Relaxed structures: F-43m CuI(110) on I-42d CuGaS2(110)

3 cells of CuI(110) on 2 of CuGaS2(110), with [1-1-2] along [1-10]; the film is strained by +2.4% and +0.9% in the plane and −1.3% along its normal. The learned potential PET-MAD placed the film on the substrate, for up to three pairs of terminations. DFT then relaxed up to 6 Å on each side of the interface, with the rest of the substrate held and the rest of the film rigid, and the same atoms of each slab alone.

The interface (51 Cu, 24 Ga, 27 I and 48 S atoms), relaxed in r2SCAN+rVV10:
150
Lattice="4.3727 6.0972 0 -8.5019 6.0972 0 0 0 53.76" pbc="T T F"
S -3.189 2.337 6.87
S -5.254 8.434 6.87
S -7.486 5.406 7.194
S -1.048 5.406 7.194
Cu -1.369 3.237 7.723
Ga -5.573 6.471 7.715
Ga 0.864 6.471 7.715
Cu -3.434 9.334 7.723
Cu -6.149 8.968 8.892
Cu 0.289 8.968 8.892
S 0.088 2.283 9.102
S -4.242 5.25 9.069
S 2.195 5.25 9.069
Ga -2.126 6.092 9.067
Ga 4.312 6.092 9.067
S -1.976 8.38 9.102
S -3.174 2.287 10.936
Ga -1.013 3.061 10.946
Cu -5.294 6.093 10.931
Cu 1.143 6.093 10.931
S -5.239 8.384 10.936
Ga -3.078 9.158 10.946
S -7.455 5.346 10.953
S -1.018 5.346 10.953
Cu 0 0 12.822
S 0.029 2.285 12.824
Ga -4.251 3.049 12.822
Ga 2.186 3.049 12.822
S -4.22 5.337 12.82
S 2.218 5.337 12.82
Cu -2.065 6.097 12.822
S -2.035 8.382 12.824
S -3.187 2.288 14.7
Cu -1.032 3.049 14.698
S -1.003 5.334 14.696
Ga -5.283 6.097 14.698
Ga 1.154 6.097 14.698
S -5.252 8.385 14.7
Cu -3.097 9.146 14.698
S -3.067 11.431 14.696
Ga 0 0 16.574
S 0.031 2.288 16.572
Cu -4.251 3.049 16.574
Cu 2.186 3.049 16.574
S -4.221 5.334 16.575
S 2.216 5.334 16.575
Ga -2.065 6.097 16.574
S -2.033 8.385 16.572
Ga -1.032 3.049 18.449
Cu -5.283 6.097 18.449
Cu 1.154 6.097 18.449
S -5.254 8.382 18.448
S 1.183 8.382 18.448
Ga -3.097 9.146 18.449
S -7.438 5.337 18.451
S -1.001 5.337 18.451
Cu 0 0 20.325
S 0.029 2.285 20.327
Ga -4.251 3.049 20.325
Ga 2.186 3.049 20.325
S -4.22 5.337 20.323
S 2.218 5.337 20.323
Cu -2.065 6.097 20.325
S -2.035 8.382 20.327
S -3.187 2.288 22.203
Cu -1.032 3.049 22.201
S -1.003 5.334 22.199
Ga -5.283 6.097 22.201
Ga 1.154 6.097 22.201
S -5.252 8.385 22.203
Cu -3.097 9.146 22.201
S -3.067 11.431 22.199
S 0.051 2.297 24.029
S -2.051 8.396 24.038
Ga 0.01 0.018 24.067
S -4.221 5.34 24.108
S 2.228 5.348 24.117
Ga -2.059 6.114 24.066
Cu 0.099 9.149 24.063
Cu -6.297 9.156 24.101
Ga -1.073 3.056 25.864
S -0.914 5.337 25.895
S 1.166 8.331 25.917
Ga -3.112 9.175 25.91
S -7.422 5.362 25.954
S -5.265 8.356 25.991
Cu -5.217 6.07 26.079
Cu 1.298 6.037 26.155
Cu -2.328 6.268 27.316
Cu 3.925 6.183 27.365
Ga -4.333 3.186 27.64
S -0.15 2.28 27.745
Ga 1.988 3.017 27.748
S -2.045 8.445 27.749
S -4.199 5.369 28.022
S 2.124 5.205 28.157
I -2.829 2.177 29.982
Cu -4.44 6.095 30.086
I -6.318 7.922 30.194
Cu 1.464 5.451 30.292
I -2.556 7.775 30.89
Cu -0.202 7.039 31.338
Cu 2.087 3.575 32.086
I -4.549 11.413 32.095
I -0.279 4.692 32.233
Cu -3.362 2.941 32.346
I -4.833 4.987 32.413
Cu -2.685 9.722 32.544
Cu -0.236 6.572 34.078
Cu -0.226 0.501 34.325
I -6.639 8.184 34.335
Cu -4.554 6.651 34.397
I -2.463 1.936 34.46
I -2.386 8.048 34.556
Cu -2.43 3.613 36.47
Cu 1.862 3.613 36.47
I -4.572 5.104 36.469
I -0.281 5.103 36.469
Cu -2.349 9.71 36.47
I -4.491 11.201 36.469
Cu -0.325 0.564 38.557
I -2.467 2.055 38.557
Cu -4.535 6.662 38.557
Cu -0.244 6.662 38.557
I -6.678 8.152 38.557
I -2.386 8.152 38.557
Cu -2.43 3.613 40.645
Cu 1.862 3.613 40.645
I -4.572 5.104 40.644
I -0.281 5.103 40.644
Cu -2.349 9.71 40.645
I -4.491 11.201 40.644
I -2.472 1.962 42.648
I -6.682 8.059 42.648
I -2.391 8.059 42.648
Cu -0.354 0.509 42.905
Cu -4.564 6.607 42.905
Cu -0.273 6.607 42.905
I -4.425 4.873 44.777
I -0.133 4.873 44.777
I -4.343 10.97 44.777
Cu -2.147 3.272 44.882
Cu 2.145 3.272 44.882
Cu -2.065 9.369 44.882
Cu -0.615 1.174 45.664
Cu -4.826 7.272 45.664
Cu -0.534 7.272 45.664
I -6.939 7.951 46.907
I -2.648 7.951 46.907
I 1.644 7.951 46.907

The strained slab of F-43m CuI(110) alone (27 Cu and 27 I atoms), relaxed in r2SCAN+rVV10:
54
Lattice="4.3727 6.0972 0 -8.5019 6.0972 0 0 0 30.24" pbc="T T F"
I -6.93 7.953 6.774
I -2.639 7.953 6.774
I 1.653 7.953 6.774
Cu -0.603 1.173 8.025
Cu -4.814 7.27 8.025
Cu -0.522 7.27 8.025
Cu -2.117 3.271 8.794
Cu 2.174 3.271 8.794
Cu -2.036 9.368 8.794
I -4.404 4.872 8.902
I -0.113 4.872 8.902
I -4.323 10.97 8.902
Cu -0.348 0.519 10.762
Cu -4.558 6.616 10.762
Cu -0.267 6.616 10.762
I -2.467 1.97 11.029
I -6.678 8.067 11.029
I -2.386 8.067 11.029
Cu -2.426 3.626 13.028
Cu 1.865 3.626 13.028
I -4.569 5.116 13.028
I -0.277 5.116 13.028
Cu -2.345 9.723 13.028
I -4.488 11.214 13.028
Cu -0.321 0.577 15.116
I -2.464 2.068 15.115
Cu -4.532 6.674 15.116
Cu -0.24 6.675 15.116
I -6.674 8.165 15.115
I -2.383 8.165 15.115
Cu -2.426 3.626 17.204
Cu 1.865 3.626 17.204
I -4.569 5.116 17.203
I -0.277 5.116 17.203
Cu -2.345 9.723 17.204
I -4.488 11.214 17.203
I -2.469 1.975 19.206
I -6.679 8.072 19.206
I -2.387 8.072 19.206
Cu -0.35 0.522 19.464
Cu -4.561 6.62 19.464
Cu -0.269 6.62 19.464
I -4.421 4.885 21.336
I -0.13 4.886 21.336
I -4.34 10.983 21.336
Cu -2.143 3.284 21.441
Cu 2.148 3.284 21.441
Cu -2.062 9.382 21.441
Cu -0.612 1.187 22.223
Cu -4.822 7.285 22.223
Cu -0.531 7.285 22.223
I -6.936 7.964 23.466
I -2.644 7.964 23.466
I 1.647 7.964 23.466
